Relaxed structures: AgInSe2O8

In AgInSe2O8, one O atom in 32 (site 2 of 3) was replaced by N, F or S. All runs used one cell of 48 atoms, in which the atoms and the lattice relaxed.

N substituting for O (site 2 of 3) in AgInSe2O8 (C2/m), 1 in 32, spin-polarized, relaxed in HSE06:
48
Lattice="-0.3881 5.5979 7.7839 -0.3881 -5.5979 7.7839 8.6496 5.5979 -0.1159" pbc="T T T"
Ag 0.037 0 0.089
O 8.133 4.145 2.159
O 3.865 1.31 2.299
O 3.872 4.266 2.295
O 6.227 2.793 3.416
O 1.849 0 3.458
In 8.413 5.598 3.742
In 4.142 2.779 3.851
O 6.334 5.598 4.166
O 2.054 2.777 4.253
O 0.036 -1.479 5.401
O 4.466 1.33 5.43
O 0.036 1.479 5.401
O 4.399 4.267 5.403
O 4.399 6.929 5.403
Se 1.049 -2.775 5.547
Se 5.439 0 5.518
Se 1.049 2.775 5.547
O 0.113 4.132 5.462
Se 5.375 5.598 5.495
O 6.21 0 6.931
O 6.136 5.598 6.908
O 1.766 -2.702 6.982
O 1.766 2.702 6.982
Ag -0.358 0 7.762
Ag 3.882 2.869 7.774
Ag 3.882 8.327 7.774
N 1.654 5.598 8.438
O 1.776 0 8.544
O 6.057 2.862 8.458
O 6.057 8.334 8.458
O 7.745 1.453 9.943
Se 6.805 2.816 9.878
Se 2.46 5.598 9.936
Se 6.805 8.379 9.878
Se 2.513 0 9.969
O 7.817 4.115 10.007
O 7.817 7.081 10.007
O 3.484 1.332 10.079
O 3.477 4.288 10.083
O 5.839 2.805 11.2
O 1.526 0 11.278
In 3.754 2.818 11.635
In -0.553 0 11.68
O 1.666 2.821 12.037
O 6.016 5.598 11.979
O -0.275 1.465 13.246
O 4.078 4.268 13.214

N substituting for O (site 2 of 3) in AgInSe2O8 (C2/m), 1 in 32, spin-polarized, relaxed in PBEsol:
48
Lattice="-0.2824 5.6055 7.3797 -0.2824 -5.6055 7.3797 8.4919 5.6055 -0.0052" pbc="T T T"
O 8.117 4.171 2
O 3.928 4.246 2.131
O 3.912 1.319 2.154
O 1.915 0 3.385
O 6.238 2.803 3.364
In 8.31 5.606 3.631
In 4.12 2.758 3.718
O 6.202 5.606 3.947
O 1.998 2.786 4.022
O -0.035 -1.471 5.222
O -0.035 1.471 5.222
O 0.076 4.171 5.305
O 4.296 4.252 5.286
Se 5.297 5.606 5.341
O 4.296 6.959 5.286
Se 1.019 -2.774 5.363
Se 5.39 0 5.406
O 4.402 1.355 5.369
Se 1.019 2.774 5.363
O 1.748 -2.675 6.811
O 6.236 0 6.805
O 1.748 2.675 6.811
O 6.101 5.605 6.753
Ag -0.24 0 7.355
Ag 3.853 3.038 7.443
Ag -0.146 5.606 7.408
Ag 3.853 8.173 7.443
N 1.864 5.606 7.808
O 6.055 2.859 7.94
O 6.055 8.352 7.94
O 1.881 0 8
Se 6.858 2.818 9.349
Se 6.858 8.393 9.349
Se 2.663 0 9.425
O 7.834 1.435 9.38
O 7.895 4.142 9.448
Se 2.55 5.606 9.351
O 7.895 7.069 9.448
O 3.645 1.359 9.511
O 3.63 4.287 9.534
O 5.956 2.802 10.744
O 1.707 0 10.792
In -0.393 0 11.051
In 3.837 2.848 11.098
O 1.715 2.819 11.402
O 6.001 5.605 11.381
O -0.206 1.435 12.685
O 4.119 4.251 12.749

N substituting for O (site 2 of 3) in AgInSe2O8 (C2/m), 1 in 32, spin-polarized, relaxed in r2SCAN:
48
Lattice="-0.1831 5.6016 7.4049 -0.1831 -5.6016 7.4049 8.4347 5.6016 0.1068" pbc="T T T"
O 8.12 4.162 2.13
O 3.949 1.313 2.228
O 3.983 4.251 2.211
O 1.936 0 3.384
O 6.249 2.795 3.436
In 4.145 2.762 3.794
In 8.276 5.602 3.754
O 2.034 2.771 4.092
O 6.182 5.602 4.072
O -0.016 -1.483 5.213
O -0.016 1.483 5.213
O 0.117 4.165 5.312
Se 1.027 -2.768 5.397
O 4.402 1.345 5.434
Se 1.027 2.768 5.397
O 4.282 4.257 5.357
Se 5.266 5.602 5.446
Se 5.384 0 5.502
O 1.716 -2.662 6.85
O 6.216 0 6.89
O 1.716 2.662 6.85
O 6.052 5.602 6.851
Ag -0.126 0 7.372
Ag -0.021 5.602 7.443
Ag 3.92 2.956 7.516
Ag 3.92 8.247 7.516
N 2.032 5.602 7.882
O 2.089 0 8.065
O 6.218 2.871 8.06
O 6.218 8.332 8.06
Se 2.721 5.602 9.432
Se 2.831 0 9.494
O 7.937 1.439 9.535
Se 6.988 2.821 9.472
Se 6.988 8.382 9.472
O 3.8 1.351 9.615
O 8.019 4.126 9.61
O 3.766 4.289 9.633
O 8.019 7.077 9.61
O 1.853 0 10.829
O 6.066 2.807 10.841
In -0.241 0 11.088
In 3.962 2.84 11.199
O 1.851 2.83 11.496
O 6.102 5.602 11.521
O -0.066 1.437 12.717
O 4.098 1.345 12.761
O 4.219 4.257 12.838

F substituting for O (site 2 of 3) in AgInSe2O8 (C2/m), 1 in 32, spin-polarized, relaxed in HSE06:
48
Lattice="-0.1021 5.5901 7.5507 -0.1021 -5.5901 7.5507 8.6428 5.5901 0.2145" pbc="T T T"
O 4.159 1.336 2.367
O 8.354 4.143 2.375
O 2.153 0 3.404
O 6.4 2.81 3.592
In 0.092 0 3.744
In 4.282 2.798 3.875
O 2.183 2.861 4.219
O 6.611 5.59 4.311
O 0.244 -1.469 5.357
O 0.244 1.469 5.357
O 0.178 4.129 5.396
O 4.593 4.262 5.446
O 4.593 6.918 5.446
Se 1.197 -2.811 5.524
O 4.484 1.343 5.506
Se 1.197 2.811 5.524
Se 5.419 0 5.633
Se 5.578 5.59 5.579
O 1.932 -2.799 6.946
O 1.932 2.799 6.946
O 6.259 5.59 7.033
O 6.05 0 7.137
Ag -0.087 0 7.546
Ag 8.106 0 7.574
Ag 4.247 2.894 7.715
Ag 4.247 8.286 7.715
F 1.338 5.59 7.85
O 2.207 0 8.287
O 6.578 2.789 8.4
O 6.578 8.392 8.4
Se 3.05 5.59 9.604
Se 2.95 0 9.707
O 3.928 -1.328 9.838
O 3.928 1.328 9.838
Se 7.288 2.789 9.84
Se 7.288 8.392 9.84
O 8.252 1.447 9.926
O 4.057 4.254 9.917
O 8.259 4.125 9.986
O 8.259 7.055 9.986
O 1.96 0 11.016
O 6.298 2.78 11.142
In -0.124 0 11.335
In 4.18 2.792 11.426
O 2.081 2.729 11.77
O 6.425 5.59 11.99
O 0.076 1.461 12.947
O 4.382 4.247 13.056

F substituting for O (site 2 of 3) in AgInSe2O8 (C2/m), 1 in 32, spin-polarized, relaxed in PBEsol:
48
Lattice="-0.1025 5.6114 7.2927 -0.1025 -5.6114 7.2927 8.5712 5.6114 0.2023" pbc="T T T"
O 4.193 1.363 2.199
O 8.323 4.161 2.221
O 2.185 0 3.276
O 6.381 2.819 3.533
In 0.11 0 3.608
In 4.243 2.813 3.739
O 2.121 2.856 3.998
O 6.528 5.611 4.093
O 0.225 -1.437 5.258
O 0.225 1.437 5.258
O 0.117 4.137 5.265
O 4.52 4.265 5.334
O 4.52 6.958 5.334
Se 1.183 -2.82 5.37
O 4.373 1.363 5.383
Se 1.183 2.82 5.37
Se 5.537 5.611 5.423
Se 5.336 0 5.488
O 1.979 -2.838 6.783
O 1.979 2.838 6.783
O 6.268 5.611 6.876
O 5.978 0 7.005
Ag -0.096 0 7.297
Ag 8.046 0 7.377
Ag 4.213 2.89 7.429
Ag 4.213 8.333 7.429
F 1.412 5.611 7.635
O 2.118 0 7.918
O 6.466 2.799 8.022
O 6.466 8.424 8.022
Se 3.064 5.611 9.182
Se 2.916 0 9.333
O 3.92 -1.348 9.42
O 3.92 1.347 9.42
O 8.221 1.45 9.514
Se 7.223 2.805 9.46
O 4.091 4.248 9.492
Se 7.223 8.418 9.46
O 8.214 4.167 9.562
O 8.214 7.056 9.562
O 1.972 0 10.707
O 6.278 2.792 10.826
In -0.139 0 10.961
In 4.14 2.798 11.032
O 2.019 2.755 11.29
O 6.311 5.611 11.526
O 0.015 1.475 12.557
O 4.27 4.249 12.675

F substituting for O (site 2 of 3) in AgInSe2O8 (C2/m), 1 in 32, spin-polarized, relaxed in r2SCAN:
48
Lattice="0.0107 5.604 7.3314 0.0107 -5.604 7.3314 8.4817 5.604 0.3352" pbc="T T T"
O 4.095 4.264 2.23
O 4.221 1.346 2.296
O 8.316 4.158 2.37
O 8.316 7.05 2.37
O 2.215 0 3.33
In 0.142 0 3.631
O 6.384 2.808 3.621
In 4.257 2.8 3.83
O 2.146 2.848 4.088
O 6.484 5.604 4.238
O 0.218 -1.452 5.259
O 0.218 1.452 5.259
O 0.154 4.133 5.289
Se 1.179 -2.807 5.425
Se 1.179 2.807 5.425
O 4.482 4.265 5.415
O 4.482 6.943 5.415
O 4.382 1.353 5.474
Se 5.478 5.604 5.542
Se 5.328 0 5.608
O 1.926 -2.787 6.849
O 1.926 2.787 6.849
O 6.17 5.604 6.998
O 5.955 0 7.119
Ag 0.026 0 7.334
Ag 8.058 0 7.542
Ag 4.281 2.879 7.537
Ag 4.281 8.329 7.537
F 1.521 5.604 7.59
O 2.368 0 8.009
O 6.645 2.804 8.173
O 6.645 8.404 8.173
Se 3.221 5.604 9.297
Se 3.121 0 9.431
O 4.105 1.34 9.562
Se 7.362 2.804 9.618
O 4.232 4.258 9.627
Se 7.362 8.404 9.618
O 8.346 4.148 9.76
O 8.346 7.06 9.76
O 2.15 0 10.771
In 0.052 0 11.015
O 6.395 2.796 10.953
In 4.268 2.804 11.161
O 2.157 2.756 11.419
O 6.424 5.604 11.709
O 0.165 1.471 12.621
O 4.392 4.251 12.806

S substituting for O (site 2 of 3) in AgInSe2O8 (C2/m), 1 in 32, relaxed in HSE06:
48
Lattice="-0.421 5.6007 8.0107 -0.421 -5.6007 8.0107 8.6597 5.6007 -0.1488" pbc="T T T"
Ag 0.017 0 0.052
O 8.045 4.134 2.15
O 3.918 1.325 2.502
O 3.856 4.268 2.467
O 1.78 0 3.375
O 6.225 2.799 3.538
In 8.344 5.601 3.698
In 4.165 2.819 4.043
O 6.285 5.601 4.256
O 2.069 2.751 4.361
O -0.027 -1.471 5.381
O -0.027 1.471 5.381
Se 1.018 -2.723 5.617
O 4.45 1.329 5.579
Se 1.018 2.723 5.617
O 0.142 4.121 5.574
O 4.438 4.273 5.615
Se 5.427 5.601 5.649
O 4.438 6.928 5.615
Se 5.42 0 5.68
O 6.265 5.601 7.018
O 1.693 -2.53 7.064
O 6.173 0 7.102
O 1.693 2.53 7.064
Ag -0.27 0 7.954
Ag 3.726 3.12 8.011
Ag 3.726 8.081 8.011
S 2.032 5.601 8.231
O 5.889 2.945 8.799
O 5.889 8.256 8.799
O 1.76 0 8.912
O 7.624 1.466 10.16
Se 6.703 2.845 10.178
Se 6.703 8.356 10.178
O 7.74 4.122 10.317
Se 2.549 5.601 10.273
O 7.74 7.08 10.317
Se 2.473 0 10.351
O 3.435 1.333 10.478
O 3.497 4.276 10.512
O 5.805 2.801 11.549
O 1.459 0 11.64
In -0.623 0 12.028
In 3.744 2.782 12.053
O 1.648 2.85 12.372
O 5.98 5.601 12.376
O -0.279 1.48 13.585
O 4.029 4.272 13.589

S substituting for O (site 2 of 3) in AgInSe2O8 (C2/m), 1 in 32, relaxed in PBEsol:
48
Lattice="-0.2779 5.615 7.5731 -0.2779 -5.615 7.5731 8.5234 5.615 0.0004" pbc="T T T"
O 8.101 4.152 2.073
O 4.015 1.342 2.336
O 3.927 4.254 2.269
O 1.912 0 3.362
O 6.263 2.808 3.502
In 8.304 5.615 3.65
In 4.168 2.818 3.898
O 2.044 2.765 4.096
O 6.204 5.615 4.071
O -0.021 -1.44 5.242
O -0.021 1.44 5.242
Se 1.025 -2.741 5.411
Se 1.025 2.741 5.411
O 0.098 4.139 5.352
O 4.379 1.353 5.496
O 4.359 4.266 5.484
Se 5.371 5.615 5.509
O 4.359 6.964 5.484
Se 5.373 0 5.556
O 1.736 -2.592 6.867
O 1.736 2.592 6.867
O 6.226 5.615 6.89
O 6.191 0 6.963
Ag -0.157 0 7.524
Ag -0.208 5.615 7.595
Ag 3.812 2.987 7.655
S 2.157 5.615 7.684
Ag 3.812 8.243 7.655
O 1.916 0 8.304
O 5.99 2.878 8.266
O 5.99 8.352 8.266
O 7.823 1.463 9.646
Se 6.842 2.839 9.647
Se 6.842 8.391 9.647
Se 2.669 0 9.745
O 7.871 4.168 9.722
Se 2.748 5.615 9.707
O 7.871 7.062 9.722
O 3.649 1.361 9.842
O 3.737 4.273 9.909
O 1.689 0 11.095
O 5.985 2.807 11.075
In 8.098 5.615 11.335
In 3.89 2.797 11.471
O 1.766 2.85 11.669
O 6.011 5.615 11.737
O -0.18 1.476 12.925
O 4.101 4.262 13.069

S substituting for O (site 2 of 3) in AgInSe2O8 (C2/m), 1 in 32, relaxed in r2SCAN:
48
Lattice="-0.1504 5.61 7.5644 -0.1504 -5.61 7.5644 8.4701 5.61 0.142" pbc="T T T"
Ag 0 0 0.001
Ag 4.102 2.743 0.139
O 8.158 4.132 2.24
O 3.99 4.258 2.321
O 4.063 1.332 2.393
O 1.984 0 3.403
O 6.289 2.796 3.58
In 8.333 5.61 3.805
In 4.196 2.814 3.945
O 2.081 2.774 4.153
O 6.236 5.61 4.182
O 0.026 -1.451 5.249
O 0.026 1.451 5.249
Se 1.053 -2.744 5.446
Se 1.053 2.744 5.446
O 0.136 4.133 5.361
O 4.372 1.346 5.548
O 4.376 4.268 5.52
O 4.376 6.952 5.52
Se 5.351 0 5.649
Se 5.37 5.61 5.588
O 1.746 -2.603 6.896
O 1.746 2.603 6.896
O 6.191 5.61 6.971
O 6.117 0 7.071
Ag -0.034 0 7.511
Ag 3.952 2.867 7.703
S 2.306 5.61 7.755
O 2.146 0 8.32
O 6.23 2.868 8.362
O 6.23 8.352 8.362
Se 2.936 5.61 9.739
Se 2.871 0 9.76
O 8.007 1.478 9.805
Se 7.035 2.838 9.756
Se 7.035 8.382 9.756
O 3.839 1.352 9.885
O 8.042 4.164 9.867
O 8.042 7.056 9.867
O 3.913 4.278 9.957
O 1.879 0 11.084
O 6.138 2.814 11.144
In 4.046 2.796 11.509
In 8.24 5.61 11.478
O 1.93 2.836 11.717
O 6.154 5.61 11.865
O -0.014 1.477 12.926
O 4.222 4.264 13.113
